Relaxed structures from a DFT study of Sn on Ge's site at the 90° Shockley partial in Ge (Fd-3m)

They can include metastable forms and reference structures, such as a clean host or a free molecule. Learned potentials proposed many of the starting structures, and made any amorphous part.

The defect in the dipole's cell (Ge575Sn), relaxed in r2SCAN:
576
Lattice="19.6782 -19.7375 0.0104 21.9969 19.7375 -0.0297 0 0 16.0607" pbc="T T T"
Ge 20.51 -16.856 0.013
Ge 22.79 -16.017 0.013
Ge 15.737 -13.562 0.01
Ge 22.697 -13.559 0.009
Ge 18.056 -12.735 0.013
Ge 24.975 -12.692 0.006
Ge 18.023 -10.267 0.009
Ge 24.948 -10.25 0.003
Ge 20.345 -9.449 0.007
Ge 20.374 -6.986 0.007
Ge 27.268 -6.993 -0.005
Ge 15.732 -6.156 0.001
Ge 22.698 -6.164 0.003
Ge 29.576 -6.191 0.017
Ge 8.611 -6.14 0.008
Ge 15.833 -3.687 0.002
Ge 22.801 -3.702 0.004
Ge 29.61 -3.746 0.026
Ge 3.83 -2.877 0.02
Ge 18.206 -2.877 0.001
Ge 25.132 -2.879 -0.006
Ge 18.519 -0.425 0.009
Ge 1.131 0.414 0.029
Ge 20.853 0.418 -0.011
Ge 7.675 2.919 -0.005
Ge 21.148 2.87 0.001
Ge 14.357 3.021 0.016
Ge 30.582 3.582 0.021
Ge 23.495 3.701 -0.001
Ge 16.659 3.766 0.003
Ge 30.647 6.09 0.014
Ge 16.72 6.202 0.006
Ge 23.607 6.162 -0.002
Ge 19.026 7.006 -0.002
Ge 25.949 6.973 0
Ge 25.982 9.443 -0.003
Ge 12.159 9.459 -0.014
Ge 19.047 9.454 0.001
Ge 14.458 10.255 0.023
Ge 21.351 10.279 -0.008
Ge 28.315 10.261 0.008
Ge 21.316 12.736 -0.01
Ge 28.29 12.739 -0.006
Ge 16.72 13.508 -0.014
Ge 23.62 13.563 -0.012
Ge 23.525 16.023 -0.014
Ge 18.901 16.823 -0.018
Ge 3.497 -0.414 0.081
Ge 7.951 0.451 0.071
Ge 14.433 12.688 0.058
Ge 31.923 -2.983 0.155
Ge 13.924 0.643 0.274
Ge 32.486 -0.639 0.686
Ge 11.605 0.651 1.304
Ge 34.804 -0.616 1.725
Ge 11.043 3.003 1.841
Ge 12.197 -6.08 1.942
Ge 12.233 -3.575 1.874
Ge 24.336 0.405 1.938
Ge 8.717 7.069 1.937
Ge 17.052 -16.859 2.02
Ge 19.344 -16.017 2.023
Ge 19.236 -13.559 2.017
Ge 26.125 -13.525 1.998
Ge 14.518 -12.766 2.017
Ge 21.538 -12.732 2.014
Ge 14.514 -10.277 2.01
Ge 21.502 -10.275 2.011
Ge 28.377 -10.247 1.982
Ge 16.849 -9.45 2.019
Ge 30.691 -9.492 2.002
Ge 9.837 -9.43 2.025
Ge 23.805 -9.441 2.012
Ge 30.684 -7.074 2.009
Ge 16.879 -6.974 2.021
Ge 23.83 -6.99 2.011
Ge 9.842 -6.921 2.011
Ge 19.223 -6.165 2.017
Ge 26.139 -6.175 2.003
Ge 5.034 -3.688 2.033
Ge 19.327 -3.699 2.021
Ge 26.225 -3.724 2.005
Ge 35.223 -3.011 2.01
Ge 21.675 -2.874 2.009
Ge 28.535 -2.927 2.042
Ge 7.355 -2.825 2.043
Ge 14.678 -2.814 1.987
Ge 28.777 -0.471 1.959
Ge 21.964 -0.419 1.99
Ge 17.491 0.425 2.038
Ge 39.371 0.413 1.984
Ge 4.268 2.887 2.014
Ge 17.716 2.881 2.015
Ge 24.652 2.859 1.994
Sn 34.146 3.505 1.992
Ge 27.046 3.644 1.989
Ge 20.038 3.705 2.01
Ge 6.511 3.77 1.979
Ge 13.272 3.9 1.997
Ge 27.125 6.126 1.996
Ge 20.145 6.162 2.007
Ge 34.156 6.166 1.991
Ge 13.299 6.305 2.01
Ge 29.487 6.923 2.037
Ge 15.608 7.035 2.014
Ge 22.465 6.993 2.004
Ge 29.507 9.428 2.014
Ge 15.611 9.462 2.026
Ge 22.499 9.455 2.004
Ge 17.904 10.28 2.008
Ge 24.821 10.279 2.002
Ge 17.866 12.723 2.006
Ge 24.796 12.746 2
Ge 20.155 13.55 1.999
Ge 27.116 13.58 2.002
Ge 20.056 15.999 1.991
Ge 22.333 16.845 1.991
Ge 22.02 19.308 2
Ge 32.971 -6.279 2.103
Ge 15.177 -0.383 2.085
Ge 4.671 0.435 2.087
Ge 31.571 2.715 2.114
Ge 32.958 -3.855 2.164
Ge 7.085 -0.354 2.196
Ge 31.06 0.313 2.413
Ge 11.741 -0.355 3.607
Ge 35.788 0.327 3.849
Ge 11.13 -2.763 3.909
Ge 38.194 -0.453 3.94
Ge 27.653 0.377 3.943
Ge 9.888 3.856 3.861
Ge 9.873 6.279 3.921
Ge 20.519 -16.851 4.031
Ge 22.796 -16.009 4.031
Ge 15.729 -13.581 4.021
Ge 22.692 -13.559 4.023
Ge 18.05 -12.749 4.022
Ge 24.979 -12.728 4.016
Ge 11 -10.281 4.038
Ge 18.023 -10.281 4.021
Ge 24.939 -10.284 4.015
Ge 20.345 -9.459 4.019
Ge 27.231 -9.466 3.998
Ge 13.336 -9.422 4.01
Ge 20.376 -6.997 4.019
Ge 27.232 -7.04 4.01
Ge 13.351 -6.919 3.986
Ge 29.542 -6.309 4.014
Ge 22.695 -6.167 4.017
Ge 8.681 -6.052 4.031
Ge 15.714 -6.127 4.027
Ge 29.566 -3.905 4.027
Ge 36.336 -3.772 4.043
Ge 22.797 -3.71 4.013
Ge 15.788 -3.646 4.034
Ge 8.669 -3.531 4.023
Ge 3.8 -2.888 4.03
Ge 18.183 -2.862 4.029
Ge 25.118 -2.887 4.009
Ge 3.478 -0.423 4.036
Ge 25.341 -0.43 3.987
Ge 1.151 0.423 4.01
Ge 20.871 0.416 4.034
Ge 28.136 2.812 4.049
Ge 14.293 2.909 3.981
Ge 21.161 2.871 4.014
Ge 7.623 3.018 4.013
Ge 16.605 3.712 4.018
Ge 23.509 3.698 4.003
Ge 37.844 3.686 4.006
Ge 16.698 6.166 4.02
Ge 23.62 6.165 4.006
Ge 19.008 6.983 4.012
Ge 25.965 6.979 4.002
Ge 32.99 6.956 4.024
Ge 12.16 7.074 4.014
Ge 19.036 9.434 4.011
Ge 12.153 9.492 4.022
Ge 26.001 9.459 4.004
Ge 14.466 10.245 4.041
Ge 21.34 10.268 4.012
Ge 28.34 10.295 4.013
Ge 21.307 12.724 4.009
Ge 28.338 12.793 4.005
Ge 16.719 13.523 4.024
Ge 23.609 13.552 4.005
Ge 23.504 16.009 3.999
Ge 18.908 16.836 4
Ge 18.499 -0.409 4.086
Ge 14.034 0.447 4.063
Ge 35.557 2.784 4.077
Ge 30.642 6.081 4.078
Ge 14.449 12.666 4.076
Ge 31.797 -3.01 4.185
Ge 30.568 3.572 4.166
Ge 8.051 0.629 4.299
Ge 31.228 -0.661 4.724
Ge 10.36 0.642 5.341
Ge 28.91 -0.649 5.752
Ge 39.36 0.408 5.945
Ge 10.922 2.983 5.869
Ge 17.045 -16.863 6.043
Ge 19.34 -16.027 6.043
Ge 19.228 -13.567 6.035
Ge 26.124 -13.51 6.038
Ge 14.555 -12.74 6.029
Ge 21.531 -12.741 6.032
Ge 14.527 -10.261 6.014
Ge 21.493 -10.284 6.03
Ge 28.384 -10.259 6.001
Ge 23.796 -9.458 6.022
Ge 30.683 -9.462 6.037
Ge 9.832 -9.429 6.044
Ge 16.861 -9.446 6.025
Ge 16.89 -6.976 6.022
Ge 23.815 -7.01 6.025
Ge 30.677 -7.042 6.046
Ge 9.841 -6.928 6.038
Ge 19.232 -6.167 6.025
Ge 26.12 -6.206 6.018
Ge 12.191 -6.087 6.01
Ge 26.178 -3.771 6.021
Ge 5.016 -3.71 6.027
Ge 19.34 -3.705 6.024
Ge 12.22 -3.585 5.985
Ge 28.481 -3.027 6.009
Ge 21.686 -2.875 6.023
Ge 35.169 -2.934 6.033
Ge 7.317 -2.821 6.019
Ge 34.892 -0.471 5.958
Ge 21.98 -0.423 6.035
Ge 24.313 0.421 6.016
Ge 4.274 2.9 6.027
Ge 17.703 2.874 6.028
Ge 24.621 2.874 6.027
Ge 13.232 3.744 5.997
Ge 20.034 3.698 6.019
Ge 26.988 3.686 6.03
Ge 6.523 3.794 6.042
Ge 34.233 6.142 6.013
Ge 13.267 6.19 6.006
Ge 20.141 6.159 6.02
Ge 27.107 6.156 6.022
Ge 8.732 7.047 5.956
Ge 15.573 6.99 6.028
Ge 22.466 6.982 6.016
Ge 15.593 9.43 6.045
Ge 22.499 9.445 6.016
Ge 29.496 9.453 6.03
Ge 17.895 10.246 6.019
Ge 24.821 10.264 6.014
Ge 17.87 12.688 6.016
Ge 24.79 12.732 6.009
Ge 20.15 13.551 6.015
Ge 27.107 13.561 6.011
Ge 20.062 16.008 6.012
Ge 22.342 16.849 6.009
Ge 22.045 19.316 5.984
Ge 32.976 -6.272 6.089
Ge 32.951 -3.852 6.144
Ge 14.632 -2.813 6.068
Ge 6.804 -0.383 6.128
Ge 4.502 0.433 6.067
Ge 17.319 0.43 6.096
Ge 31.993 2.796 6.134
Ge 34.323 3.662 6.053
Ge 29.463 6.962 6.052
Ge 14.893 -0.345 6.203
Ge 32.614 0.382 6.429
Ge 10.229 -0.388 7.619
Ge 10.851 -2.8 7.916
Ge 27.943 0.342 7.853
Ge 36.04 0.378 7.925
Ge 9.892 3.844 7.91
Ge 20.518 -16.855 8.05
Ge 22.796 -16.016 8.046
Ge 15.738 -13.566 8.042
Ge 22.698 -13.558 8.04
Ge 18.056 -12.737 8.044
Ge 24.976 -12.692 8.037
Ge 11.007 -10.294 8.046
Ge 18.022 -10.269 8.04
Ge 24.948 -10.25 8.034
Ge 13.344 -9.453 8.024
Ge 20.344 -9.449 8.038
Ge 27.249 -9.433 8.009
Ge 13.376 -6.964 8.001
Ge 20.374 -6.987 8.038
Ge 27.268 -6.993 8.025
Ge 15.731 -6.159 8.032
Ge 22.698 -6.163 8.034
Ge 29.575 -6.193 8.048
Ge 8.61 -6.138 8.042
Ge 36.325 -3.803 8.014
Ge 8.527 -3.663 8.029
Ge 15.832 -3.689 8.033
Ge 22.802 -3.702 8.035
Ge 18.205 -2.879 8.032
Ge 25.134 -2.878 8.026
Ge 18.518 -0.426 8.04
Ge 25.517 -0.434 7.959
Ge 38.345 -0.437 7.985
Ge 20.852 0.417 8.021
Ge 28.205 2.81 7.985
Ge 35.528 2.817 8.05
Ge 7.676 2.92 8.024
Ge 21.145 2.87 8.034
Ge 14.356 3.021 8.046
Ge 23.49 3.701 8.034
Ge 37.833 3.704 8.026
Ge 16.658 3.766 8.033
Ge 30.65 6.086 8.042
Ge 16.72 6.202 8.036
Ge 23.607 6.163 8.03
Ge 9.866 6.265 7.965
Ge 32.999 6.936 8.018
Ge 12.164 7.038 8.008
Ge 19.025 7.006 8.028
Ge 25.949 6.974 8.032
Ge 25.981 9.443 8.028
Ge 12.159 9.458 8.017
Ge 19.047 9.453 8.03
Ge 21.35 10.28 8.023
Ge 28.314 10.26 8.04
Ge 21.316 12.736 8.022
Ge 28.289 12.739 8.026
Ge 16.722 13.502 8.016
Ge 23.62 13.563 8.019
Ge 23.525 16.023 8.017
Ge 18.896 16.832 8.014
Ge 29.609 -3.747 8.057
Ge 3.83 -2.877 8.051
Ge 3.499 -0.414 8.113
Ge 1.134 0.415 8.063
Ge 7.952 0.452 8.101
Ge 30.621 3.582 8.066
Ge 14.458 10.254 8.054
Ge 14.433 12.686 8.088
Ge 31.92 -2.987 8.184
Ge 13.923 0.643 8.305
Ge 32.483 -0.645 8.711
Ge 11.604 0.651 9.334
Ge 34.794 -0.636 9.752
Ge 12.232 -3.576 9.905
Ge 11.043 3.003 9.871
Ge 19.238 -13.557 10.048
Ge 26.127 -13.525 10.029
Ge 14.506 -12.796 10.048
Ge 21.54 -12.73 10.045
Ge 14.502 -10.298 10.04
Ge 21.504 -10.273 10.042
Ge 28.377 -10.247 10.013
Ge 16.841 -9.463 10.049
Ge 30.691 -9.494 10.032
Ge 23.807 -9.438 10.043
Ge 30.683 -7.076 10.04
Ge 23.833 -6.987 10.041
Ge 9.843 -6.925 10.042
Ge 19.219 -6.17 10.048
Ge 26.143 -6.169 10.034
Ge 12.197 -6.081 9.973
Ge 26.235 -3.715 10.036
Ge 35.221 -3.024 10.039
Ge 21.674 -2.875 10.04
Ge 14.677 -2.815 10.017
Ge 28.806 -0.45 9.991
Ge 21.964 -0.42 10.021
Ge 24.337 0.406 9.968
Ge 39.371 0.418 10.016
Ge 4.275 2.888 10.044
Ge 17.713 2.881 10.046
Ge 24.654 2.859 10.024
Ge 34.172 3.53 10.028
Ge 27.05 3.644 10.019
Ge 20.033 3.706 10.041
Ge 6.516 3.771 10.01
Ge 13.271 3.899 10.027
Ge 27.127 6.126 10.026
Ge 34.16 6.053 10.022
Ge 20.143 6.163 10.037
Ge 13.298 6.304 10.041
Ge 15.608 7.035 10.045
Ge 22.463 6.994 10.035
Ge 8.718 7.069 9.967
Ge 29.507 9.425 10.044
Ge 22.498 9.455 10.034
Ge 17.904 10.277 10.039
Ge 24.819 10.28 10.032
Ge 17.867 12.719 10.037
Ge 24.795 12.746 10.03
Ge 20.153 13.553 10.03
Ge 27.115 13.581 10.032
Ge 20.053 16.004 10.021
Ge 22.331 16.846 10.022
Ge 22.02 19.308 10.032
Ge 17.054 -16.854 10.052
Ge 19.348 -16.014 10.054
Ge 9.838 -9.436 10.055
Ge 16.874 -6.983 10.052
Ge 32.97 -6.282 10.133
Ge 5.035 -3.688 10.064
Ge 19.325 -3.702 10.051
Ge 28.547 -2.912 10.073
Ge 7.355 -2.822 10.073
Ge 15.175 -0.384 10.115
Ge 4.674 0.436 10.118
Ge 17.489 0.424 10.069
Ge 31.71 2.76 10.143
Ge 29.491 6.919 10.067
Ge 15.611 9.461 10.056
Ge 32.955 -3.859 10.193
Ge 7.087 -0.352 10.226
Ge 31.101 0.351 10.446
Ge 11.74 -0.355 11.637
Ge 11.13 -2.762 11.939
Ge 35.759 0.348 11.854
Ge 9.889 3.856 11.892
Ge 15.73 -13.585 12.05
Ge 24.98 -12.726 12.047
Ge 24.94 -10.283 12.045
Ge 20.344 -9.46 12.049
Ge 27.232 -9.465 12.028
Ge 13.334 -9.428 12.038
Ge 20.376 -6.998 12.049
Ge 27.233 -7.038 12.04
Ge 13.35 -6.922 12.015
Ge 29.543 -6.307 12.043
Ge 22.696 -6.166 12.047
Ge 22.799 -3.709 12.043
Ge 25.122 -2.885 12.039
Ge 25.347 -0.428 12.015
Ge 38.177 -0.44 11.965
Ge 1.155 0.424 12.038
Ge 27.661 0.381 11.969
Ge 35.489 2.822 11.993
Ge 14.292 2.909 12.012
Ge 21.158 2.871 12.042
Ge 7.625 3.018 12.045
Ge 16.603 3.712 12.049
Ge 23.505 3.698 12.029
Ge 37.815 3.682 12.018
Ge 23.619 6.165 12.035
Ge 9.873 6.279 11.951
Ge 32.999 6.925 12.042
Ge 19.007 6.983 12.043
Ge 25.965 6.98 12.03
Ge 12.16 7.073 12.045
Ge 19.036 9.434 12.042
Ge 26 9.46 12.033
Ge 21.339 10.268 12.042
Ge 28.339 10.295 12.041
Ge 21.307 12.725 12.037
Ge 28.337 12.792 12.034
Ge 23.608 13.552 12.035
Ge 23.505 16.009 12.028
Ge 18.902 16.845 12.028
Ge 20.528 -16.851 12.055
Ge 22.802 -16.008 12.058
Ge 22.694 -13.558 12.053
Ge 18.05 -12.751 12.052
Ge 11.006 -10.301 12.057
Ge 18.022 -10.283 12.051
Ge 15.713 -6.13 12.057
Ge 8.68 -6.049 12.058
Ge 29.569 -3.902 12.057
Ge 36.337 -3.779 12.071
Ge 15.787 -3.648 12.064
Ge 8.669 -3.529 12.052
Ge 3.801 -2.888 12.06
Ge 18.181 -2.863 12.059
Ge 3.481 -0.423 12.065
Ge 18.497 -0.41 12.116
Ge 14.034 0.447 12.094
Ge 20.869 0.416 12.063
Ge 28.16 2.812 12.067
Ge 30.644 6.079 12.11
Ge 16.697 6.165 12.051
Ge 12.153 9.491 12.052
Ge 14.466 10.244 12.072
Ge 14.449 12.665 12.107
Ge 16.72 13.518 12.054
Ge 31.798 -3.005 12.214
Ge 30.608 3.573 12.181
Ge 8.051 0.63 12.331
Ge 31.236 -0.653 12.752
Ge 10.36 0.642 13.372
Ge 28.914 -0.646 13.78
Ge 10.922 2.983 13.901
Ge 14.527 -10.261 14.044
Ge 28.384 -10.258 14.031
Ge 26.121 -6.205 14.048
Ge 12.191 -6.087 14.038
Ge 12.22 -3.584 14.014
Ge 28.483 -3.024 14.038
Ge 7.317 -2.821 14.049
Ge 34.889 -0.472 13.972
Ge 24.313 0.421 14.042
Ge 39.36 0.407 13.968
Ge 24.621 2.874 14.047
Ge 13.232 3.744 14.029
Ge 20.034 3.698 14.049
Ge 26.989 3.686 14.042
Ge 34.324 3.662 14.026
Ge 34.234 6.142 14.044
Ge 13.267 6.19 14.037
Ge 20.142 6.159 14.05
Ge 27.107 6.155 14.05
Ge 8.732 7.047 13.986
Ge 22.466 6.982 14.045
Ge 22.499 9.444 14.045
Ge 24.821 10.264 14.043
Ge 17.869 12.689 14.048
Ge 24.79 12.732 14.039
Ge 20.15 13.551 14.042
Ge 27.107 13.561 14.04
Ge 20.062 16.008 14.037
Ge 22.342 16.849 14.037
Ge 22.045 19.316 14.008
Ge 17.046 -16.863 14.051
Ge 19.341 -16.026 14.058
Ge 19.228 -13.566 14.064
Ge 26.124 -13.51 14.069
Ge 14.556 -12.74 14.056
Ge 21.531 -12.741 14.062
Ge 21.494 -10.284 14.06
Ge 23.797 -9.457 14.052
Ge 30.683 -9.462 14.068
Ge 9.832 -9.429 14.059
Ge 16.861 -9.446 14.056
Ge 16.89 -6.976 14.052
Ge 23.816 -7.01 14.055
Ge 30.677 -7.042 14.076
Ge 9.841 -6.927 14.06
Ge 32.976 -6.27 14.12
Ge 19.232 -6.167 14.054
Ge 26.18 -3.769 14.051
Ge 5.016 -3.71 14.057
Ge 19.34 -3.705 14.053
Ge 21.686 -2.875 14.052
Ge 35.168 -2.935 14.053
Ge 14.632 -2.813 14.097
Ge 21.98 -0.422 14.063
Ge 4.502 0.433 14.097
Ge 17.319 0.43 14.125
Ge 4.274 2.9 14.058
Ge 17.703 2.874 14.058
Ge 6.523 3.794 14.073
Ge 15.573 6.99 14.059
Ge 29.463 6.963 14.082
Ge 15.593 9.43 14.076
Ge 29.496 9.453 14.058
Ge 17.895 10.247 14.051
Ge 32.949 -3.85 14.174
Ge 6.805 -0.383 14.159
Ge 14.893 -0.345 14.233
Ge 31.995 2.797 14.171
Ge 32.616 0.384 14.466
Ge 10.229 -0.388 15.651
Ge 10.851 -2.8 15.946
Ge 27.935 0.339 15.879
Ge 36.059 0.347 15.93
Ge 9.89 3.844 15.942
Ge 27.249 -9.433 16.039
Ge 13.377 -6.961 16.029
Ge 36.323 -3.795 16.042
Ge 38.36 -0.451 16.009
Ge 25.512 -0.435 15.987
Ge 28.181 2.811 16.003
Ge 35.597 2.779 15.964
Ge 37.863 3.708 16.036
Ge 9.866 6.265 15.996
Ge 12.164 7.038 16.039
Ge 32.989 6.968 16.034
Ge 11.001 -10.273 16.064
Ge 13.345 -9.448 16.053
Ge 8.527 -3.664 16.058
